Relaxed structures from a DFT study of La on Al's site in a stack of amorphous Al2O3 between Mo(110) electrodes with 6.2 more O per nm²

They can include metastable forms and reference structures, such as a clean host or a free molecule. Learned potentials proposed many of the starting structures, and made any amorphous part.

A periodic cell (Al65LaMo80O113), relaxed in r2SCAN:
259
Lattice="10.3305 0 0 -0.961 10.8722 0 -0.2995 -0.2662 28.168" pbc="T T T"
Mo 9.459 2.96 0.008
Mo 8.88 5.812 0.001
Mo 3.51 9.909 0.02
Mo 6.982 1.104 0.08
Mo 4.339 1.659 0.068
Mo 1.157 5.268 0.084
Mo 0.906 10.592 0.06
Mo 3.658 7.239 0.161
Mo 2.772 3.411 2.13
Mo 7.54 7.498 2.132
Mo -0.365 9.544 2.087
Mo 7.354 10.149 2.098
Mo 3.035 0.692 2.17
Mo 0.384 1.373 2.222
Mo 8.034 1.999 2.178
Mo 5.41 2.704 2.213
Mo 0.096 4.054 2.212
Mo 7.788 4.766 2.158
Mo 5.157 5.419 2.2
Mo 2.528 6.113 2.182
Mo -0.132 6.856 2.192
Mo 4.931 8.148 2.159
Mo 2.241 8.854 2.235
Mo 4.71 10.804 2.209
Mo 9.501 0.347 4.364
Mo 6.902 1.014 4.426
Mo 4.227 1.693 4.413
Mo 1.585 2.379 4.409
Mo 9.262 3.079 4.428
Mo 6.631 3.72 4.412
Mo 3.992 4.423 4.396
Mo 1.339 5.105 4.405
Mo 9.009 5.776 4.411
Mo 6.386 6.462 4.378
Mo 3.749 7.141 4.414
Mo 1.097 7.819 4.357
Mo 8.758 8.518 4.374
Mo 6.142 9.186 4.411
Mo 3.525 9.853 4.408
Mo 0.85 10.529 4.399
Mo -0.331 9.536 6.511
Mo 0.389 1.339 6.644
Mo 5.454 2.689 6.617
Mo 2.772 3.361 6.619
Mo 7.791 4.752 6.639
Mo 5.164 5.402 6.618
Mo 2.547 6.048 6.593
Mo -0.134 6.766 6.609
Mo 7.574 7.501 6.559
Mo 2.335 8.802 6.611
Mo 5.718 -0.057 6.713
Mo 3.055 0.644 6.653
Mo 8.083 2 6.658
Mo 0.125 4.038 6.665
Mo 4.977 8.112 6.677
Mo 7.35 10.175 6.683
Mo 1.125 7.862 8.598
Mo 8.914 5.847 8.699
Mo 8.928 8.595 8.724
Mo 4.221 1.58 8.755
Mo 4.02 4.222 8.8
Mo 1.393 5.043 8.818
Mo 6.273 6.285 8.782
Mo 9.726 0.338 8.857
Mo 6.92 1.046 8.889
Mo 1.655 2.254 8.913
Mo 9.275 3.221 8.862
Mo 6.711 3.569 8.917
Mo 6.306 8.968 8.907
Mo 3.594 9.636 8.883
Mo 0.958 10.453 8.864
Mo 3.707 7.074 8.975
O -0.29 4.809 10.027
O 1.963 6.62 10.037
O 5.227 0.343 10.103
O 7.66 7.511 10.09
O 7.124 10.7 10.1
O 2.37 3.789 10.225
O 4.667 5.669 10.191
O 2.742 0.942 10.324
O -0.017 2.068 10.277
O 4.02 8.426 10.52
O 6.414 4.037 10.951
La 0.112 7.221 11.413
Al 4.158 0.616 11.466
Al 5.241 5.085 11.827
O 6.2 9.051 11.807
O 6.916 1.368 11.914
Al 2.67 3.303 11.858
Al 7.353 7.505 11.912
Al 7.838 -0.112 11.98
Al -0.192 2.211 12.038
O 4.025 2.207 12.185
Al 7.183 3.023 12.154
O 8.584 6.193 12.228
O 0.874 9.509 12.249
Al 4.711 8.15 12.278
O 9.673 0.536 12.373
O 5.784 6.668 12.361
O 8.891 3.381 12.508
O 3.557 4.689 12.618
O 8.501 8.768 12.681
O 3.514 10.267 12.744
O 0.768 5.58 12.845
O 2.95 7.426 12.788
O 1.337 2.714 12.873
Al -0.618 10.069 12.867
Al 2.279 9.035 13.15
Al 9.412 4.941 13.341
O 5.979 3.872 13.362
Al 2.409 5.833 13.44
Al 4.642 2.693 13.771
O 6.599 10.549 13.898
O 4.842 8.627 14.181
Al 4.792 10.51 14.231
Al 7.781 9.362 14.304
O 5.551 1.407 14.44
O 8.099 5.358 14.536
O -0.848 9.886 14.648
O 1.688 8.784 14.742
Al 1.632 3.239 14.769
O -0.027 4.051 14.776
O 3.277 2.504 14.887
Al 6.688 4.363 14.96
O 2.174 5.101 15.061
O 7.312 7.931 15.13
O 7.882 3.045 15.452
O -0.24 7.036 15.493
Al 5.502 7.699 15.613
O 5.771 5.858 15.676
Al 8.361 6.611 15.668
Al 0.124 8.802 15.711
O 3.658 10.524 15.702
Al 4.61 1.524 16.058
O 5.464 3.405 16.142
Al 0.737 5.608 16.126
Al 2.814 9.088 16.095
O 0.878 2.323 16.234
Al 9.518 3.173 16.223
O 3.844 7.719 16.421
Al 7.041 2.645 16.953
O 1.35 9.304 17.032
O -0.527 4.726 17.128
O 6.284 9.162 17.067
O 6.077 1.176 17.189
O 9.19 9.114 17.169
Al 5.497 4.966 17.26
O 8.026 6.67 17.38
O 3.384 1.414 17.52
O 1.657 6.397 17.467
O 8.702 2.139 17.607
Al 1.642 1.735 17.691
O 7.05 4.249 17.832
Al 3.51 6.686 17.821
Al 7.701 8.368 17.75
O 3.794 4.819 17.942
Al 5.611 10.528 17.948
O 5.367 6.625 18.158
Al 0.166 9.57 18.237
Al 8.6 5.211 18.483
O 4.073 9.932 18.594
O 1.073 0.373 18.691
Al 4.062 0.51 18.89
O 1.599 3.014 18.95
Al 1.076 6.798 19.101
O 7.513 0.324 19.329
Al 8.435 1.942 19.344
Al 2.909 4.164 19.279
O 2.901 7.585 19.301
O -0.561 6.249 19.473
O 7.517 8.181 19.545
O 0.243 8.444 19.555
O 9.171 3.762 19.713
Al 6.21 6.847 19.665
O 2.054 10.354 19.936
O 5.028 1.338 20.027
O 7.424 5.662 19.955
O 1.999 5.486 20.07
Al 0.377 3.11 20.222
Al 3.299 9.111 20.183
O 7.091 2.709 20.313
O 9.955 1.462 20.385
Al 9.095 7.673 20.362
Al 1.429 0.054 20.553
O 3.74 3.513 20.68
Al 6.429 0.402 20.815
O 4.87 6.618 20.78
Al 7.678 4.274 20.961
Al 3.106 6.557 21.003
Al 5.38 2.79 21.082
O 4.724 9.634 21.135
O -0.822 9.947 21.376
O 2.588 8.118 21.699
O 1.043 3.589 21.82
Al 9.436 0.518 21.892
O 2.03 0.973 21.873
O 6.057 4.364 21.879
O 6.877 10.577 21.941
O 5.969 1.505 22.244
Al 2.839 3.805 22.243
O 9.074 7.539 22.161
O 8.822 4.727 22.285
O 3.393 5.495 22.445
Al 5.282 5.898 22.436
Al 5.856 9.165 22.421
O 8.847 2.144 22.475
O 6.275 7.464 22.646
Al -0.417 3.486 22.852
Al -0.98 9.18 23.095
Al 3.061 0.936 23.242
Al 7.313 1.924 23.248
O 3.702 2.639 23.251
Al 8.908 6.159 23.281
Al 2.216 8.58 23.349
O -0.211 0.175 23.557
O 2.865 10.207 23.653
O 0.514 8.604 23.857
O 5.343 9.189 24.126
O 7.056 3.302 24.309
O 0.03 5.804 24.26
O 5.14 5.867 24.305
O 7.945 8.987 24.297
O 0.128 3.048 24.419
O 7.601 6.148 24.434
Al 6.618 7.714 24.533
O 7.358 0.824 24.621
O 2.516 7.329 24.588
Al 0.504 1.305 24.762
O 2.227 1.343 24.766
O 2.568 4.334 24.866
Al 4.195 10.304 24.915
Al 3.485 5.882 25.019
Al 6.459 4.816 25.061
Al 3.553 2.7 25.173
Al 0.702 7.284 25.182
Al 7.618 10.539 25.192
O 4.847 1.168 25.261
Al 0.829 4.476 25.349
Al 6.307 2.152 25.522
O 5.138 3.59 25.811
O 9.959 0.461 26.018
O 1.21 5.988 26.419
O 6.619 7.741 26.415
O -0.325 8.113 26.439
O 4.207 9.49 26.462
O 4.1 5.913 26.718
O 0.41 3.478 26.84
O 7.091 4.989 26.787
O 7.385 2.314 26.915
O 3.01 2.636 26.948
O 6.845 10.398 26.873
Mo 5.941 6.369 27.931
Mo 8.44 7.924 27.854
Mo 5.74 8.936 27.94
Mo 9.434 0.246 28.064
Mo 3.902 4.25 28.079
Mo 0.751 7.522 28.132
Mo 1.387 2.159 28.159
Mo 6.292 3.541 28.16
